Relaxed structures: Fm-3m KF(100) on P63/m Si3N4(10-10)

6 cells of KF(100) on 4 of Si3N4(10-10), with [011] along [1-210]; the film is strained by +3.7% and +1.8% in the plane and −0.8% along its normal. The learned potential PET-MAD placed the film on the substrate, for up to three pairs of terminations. DFT then relaxed up to 6 Å on each side of the interface, with the rest of the substrate held and the rest of the film rigid, and the same atoms of each slab alone.

The interface (42 F, 42 K, 96 N and 72 Si atoms), relaxed in r2SCAN+rVV10:
252
Lattice="0 7.5971 0 -11.6109 0 0 0 0 50.4" pbc="T T F"
N -9.431 3.792 7.157
N -6.529 3.792 7.157
N -3.626 3.792 7.157
N -0.723 3.792 7.157
N -9.435 6.566 7.275
N -6.533 6.566 7.275
N -3.63 6.566 7.275
N -0.727 6.566 7.275
Si -10.887 7.366 7.336
Si -7.984 7.366 7.336
Si -5.082 7.366 7.336
Si -2.179 7.366 7.336
N -10.886 1.39 7.458
N -7.983 1.39 7.458
N -5.08 1.39 7.458
N -2.178 1.39 7.458
Si -9.434 2.332 7.863
Si -6.531 2.332 7.863
Si -3.629 2.332 7.863
Si -0.726 2.332 7.863
Si -9.433 5.009 8.231
Si -6.53 5.009 8.231
Si -3.628 5.009 8.231
Si -0.725 5.009 8.231
N -10.885 5.274 9.186
N -7.982 5.274 9.186
N -5.079 5.274 9.186
N -2.177 5.274 9.186
N -9.434 2.349 9.62
N -6.531 2.349 9.62
N -3.628 2.349 9.62
N -0.725 2.349 9.62
Si -10.885 2.409 10.562
Si -7.982 2.409 10.562
Si -5.079 2.409 10.562
Si -2.177 2.409 10.562
Si -10.887 5.399 10.922
Si -7.984 5.399 10.922
Si -5.081 5.399 10.922
Si -2.179 5.399 10.922
N -9.436 6.233 11.365
N -6.533 6.233 11.365
N -3.63 6.233 11.365
N -0.728 6.233 11.365
N -10.886 1.015 11.581
N -7.983 1.015 11.581
N -5.08 1.015 11.581
N -2.177 1.015 11.581
N -10.886 3.803 11.586
N -7.983 3.803 11.586
N -5.08 3.803 11.586
N -2.177 3.803 11.586
Si -9.434 0.215 12.073
Si -6.531 0.215 12.073
Si -3.628 0.215 12.073
Si -0.726 0.215 12.073
Si -10.885 3.583 13.309
Si -7.982 3.583 13.309
Si -5.08 3.583 13.309
Si -2.177 3.583 13.309
N -9.434 0 13.788
N -6.531 0 13.788
N -3.628 0 13.788
N -0.726 0 13.788
N -9.434 2.776 13.808
N -6.531 2.776 13.808
N -3.628 2.776 13.808
N -0.726 2.776 13.808
N -10.885 5.169 14.009
N -7.982 5.169 14.009
N -5.08 5.169 14.009
N -2.177 5.169 14.009
Si -9.434 6.005 14.459
Si -6.531 6.005 14.459
Si -3.628 6.005 14.459
Si -0.726 6.005 14.459
Si -9.434 1.377 14.831
Si -6.531 1.377 14.831
Si -3.628 1.377 14.831
Si -0.726 1.377 14.831
N -10.885 1.406 15.78
N -7.982 1.406 15.78
N -5.08 1.406 15.78
N -2.177 1.406 15.78
N -9.434 6.191 16.182
N -6.531 6.191 16.182
N -3.628 6.191 16.182
N -0.726 6.191 16.182
Si -10.885 6.22 17.13
Si -7.982 6.22 17.13
Si -5.08 6.22 17.13
Si -2.177 6.22 17.13
Si -10.885 1.592 17.503
Si -7.982 1.592 17.503
Si -5.08 1.592 17.503
Si -2.177 1.592 17.503
N -9.434 2.428 17.952
N -6.531 2.428 17.952
N -3.628 2.428 17.952
N -0.726 2.428 17.952
N -10.885 0 18.174
N -7.982 0 18.174
N -5.08 0 18.174
N -2.177 0 18.174
N -10.885 4.821 18.153
N -7.982 4.821 18.153
N -5.08 4.821 18.153
N -2.177 4.821 18.153
Si -9.434 4.014 18.653
Si -6.531 4.014 18.653
Si -3.628 4.014 18.653
Si -0.726 4.014 18.653
Si -10.885 7.382 19.888
Si -7.982 7.382 19.888
Si -5.08 7.382 19.888
Si -2.177 7.382 19.888
N -9.436 3.795 20.364
N -6.531 3.766 20.404
N -3.626 3.795 20.364
N -0.725 3.797 20.378
N -9.434 6.574 20.363
N -6.531 6.578 20.369
N -3.628 6.574 20.362
N -0.726 6.573 20.365
N -10.887 1.364 20.609
N -7.99 1.357 20.618
N -5.07 1.356 20.618
N -2.175 1.364 20.609
Si -9.447 2.212 21.062
Si -6.53 2.158 21.059
Si -3.613 2.212 21.063
Si -0.725 2.205 21.078
Si -9.45 5.185 21.39
Si -6.531 5.189 21.387
Si -3.61 5.185 21.39
Si -0.725 5.192 21.407
N -7.99 5.244 22.31
N -5.071 5.245 22.307
N -10.887 5.267 22.348
N -2.174 5.266 22.348
N -9.456 2.43 22.776
N -3.603 2.43 22.778
N -0.725 2.381 22.802
N -6.529 2.089 22.883
Si -10.9 2.569 23.78
Si -8.069 2.643 23.788
Si -4.991 2.644 23.789
Si -2.16 2.569 23.782
Si -7.982 5.4 24.043
Si -5.078 5.402 24.038
Si -6.529 0.524 24.13
Si -10.885 5.334 24.099
Si -2.175 5.333 24.098
N -6.53 6.423 24.315
N -9.43 6.272 24.529
N -3.63 6.273 24.526
N -0.725 6.247 24.571
N -8 1.137 24.737
N -5.059 1.138 24.74
N -10.873 1.08 24.808
N -2.185 1.079 24.81
N -10.85 3.851 24.814
N -7.912 3.932 24.776
N -5.149 3.936 24.773
N -2.208 3.851 24.818
Si -0.723 0.247 25.11
Si -9.404 0.256 25.082
Si -3.654 0.256 25.084
F -3.773 0.145 26.764
F -0.722 0.117 26.799
F -9.282 0.157 26.761
K -6.51 2.742 26.842
K -10.303 2.597 27.191
K -2.667 2.559 27.221
K -6.471 5.779 27.242
K -2.52 5.54 27.34
K -10.486 5.561 27.363
F -8.385 4.245 27.832
F -4.598 4.194 27.83
F -0.689 3.934 27.901
K -8.441 0.3 30.131
K -4.533 0.305 30.13
K -0.681 0.335 30.094
F -10.333 2.144 30.131
F -2.637 2.143 30.133
F -10.388 6.058 30.107
F -6.482 6.102 30.073
F -2.591 6.057 30.1
F -6.49 2.106 30.152
K -8.385 4.074 30.23
K -4.588 4.074 30.23
K -0.682 4.076 30.284
F -8.422 0.304 32.78
F -4.551 0.304 32.78
F -0.681 0.304 32.78
K -10.357 2.204 32.78
K -6.486 2.204 32.78
K -2.616 2.204 32.78
F -8.422 4.103 32.78
F -4.551 4.103 32.78
F -0.681 4.103 32.78
K -10.357 6.002 32.78
K -6.486 6.002 32.78
K -2.616 6.002 32.78
K -8.422 0.304 35.397
K -4.551 0.304 35.397
K -0.681 0.304 35.397
F -10.357 2.204 35.397
F -6.486 2.204 35.397
F -2.616 2.204 35.397
K -8.422 4.103 35.397
K -4.551 4.103 35.397
K -0.681 4.103 35.397
F -10.357 6.002 35.397
F -6.486 6.002 35.397
F -2.616 6.002 35.397
F -8.422 0.304 38.014
F -4.551 0.304 38.014
F -0.681 0.304 38.014
K -10.357 2.204 38.014
K -6.486 2.204 38.014
K -2.616 2.204 38.014
F -8.422 4.103 38.014
F -4.551 4.103 38.014
F -0.681 4.103 38.014
K -10.357 6.002 38.014
K -6.486 6.002 38.014
K -2.616 6.002 38.014
K -8.412 0.312 40.636
K -4.542 0.312 40.636
K -0.671 0.312 40.636
F -10.358 2.207 40.648
F -6.488 2.207 40.648
F -2.617 2.207 40.648
K -8.412 4.111 40.636
K -4.542 4.111 40.636
K -0.671 4.111 40.636
F -10.358 6.005 40.648
F -6.488 6.005 40.648
F -2.617 6.005 40.648
F -8.422 0.303 43.236
F -4.551 0.303 43.236
F -0.681 0.303 43.236
F -8.422 4.101 43.236
F -4.551 4.101 43.236
F -0.681 4.101 43.236
K -10.357 2.204 43.256
K -6.486 2.204 43.256
K -2.616 2.204 43.256
K -10.357 6.002 43.256
K -6.486 6.002 43.256
K -2.616 6.002 43.256

The strained slab of Fm-3m KF(100) alone (42 F and 42 K atoms), relaxed in r2SCAN+rVV10:
84
Lattice="0 7.5971 0 -11.6109 0 0 0 0 28.8" pbc="T T F"
K -10.353 2.235 6.54
K -6.48 2.231 6.54
K -2.607 2.233 6.539
K -10.351 6.026 6.539
K -6.48 6.041 6.541
K -2.609 6.029 6.54
F -8.416 0.336 6.558
F -4.545 0.335 6.561
F -0.674 0.331 6.56
F -8.416 4.134 6.562
F -4.543 4.132 6.562
F -0.674 4.13 6.56
K -8.416 0.334 9.164
K -4.543 0.334 9.164
K -0.674 0.334 9.164
F -10.352 2.235 9.152
F -6.481 2.235 9.153
F -2.61 2.235 9.152
K -8.413 4.133 9.164
K -4.545 4.133 9.164
K -0.674 4.134 9.166
F -10.351 6.034 9.152
F -6.481 6.036 9.153
F -2.612 6.035 9.152
F -8.413 0.333 11.785
F -4.543 0.333 11.785
F -0.673 0.333 11.785
K -10.348 2.232 11.785
K -6.478 2.232 11.785
K -2.608 2.232 11.785
F -8.413 4.132 11.785
F -4.543 4.132 11.785
F -0.673 4.132 11.785
K -10.348 6.031 11.785
K -6.478 6.031 11.785
K -2.608 6.031 11.785
K -8.413 0.333 14.403
K -4.543 0.333 14.403
K -0.673 0.333 14.403
F -10.348 2.232 14.403
F -6.478 2.232 14.403
F -2.608 2.232 14.403
K -8.413 4.132 14.403
K -4.543 4.132 14.403
K -0.673 4.132 14.403
F -10.348 6.031 14.403
F -6.478 6.031 14.403
F -2.608 6.031 14.403
F -8.413 0.333 17.02
F -4.543 0.333 17.02
F -0.673 0.333 17.02
K -10.348 2.232 17.02
K -6.478 2.232 17.02
K -2.608 2.232 17.02
F -8.413 4.132 17.02
F -4.543 4.132 17.02
F -0.673 4.132 17.02
K -10.348 6.031 17.02
K -6.478 6.031 17.02
K -2.608 6.031 17.02
K -8.403 0.341 19.641
K -4.533 0.341 19.641
K -0.663 0.341 19.641
K -8.403 4.14 19.641
K -4.533 4.14 19.641
K -0.663 4.14 19.641
F -10.35 2.235 19.654
F -6.479 2.235 19.654
F -2.609 2.235 19.654
F -10.35 6.034 19.654
F -6.479 6.034 19.654
F -2.609 6.034 19.654
F -8.413 0.331 22.241
F -4.543 0.331 22.241
F -0.673 0.331 22.241
F -8.413 4.13 22.241
F -4.543 4.13 22.241
F -0.673 4.13 22.241
K -10.348 2.232 22.262
K -6.478 2.232 22.262
K -2.608 2.232 22.262
K -10.348 6.031 22.262
K -6.478 6.031 22.262
K -2.608 6.031 22.262
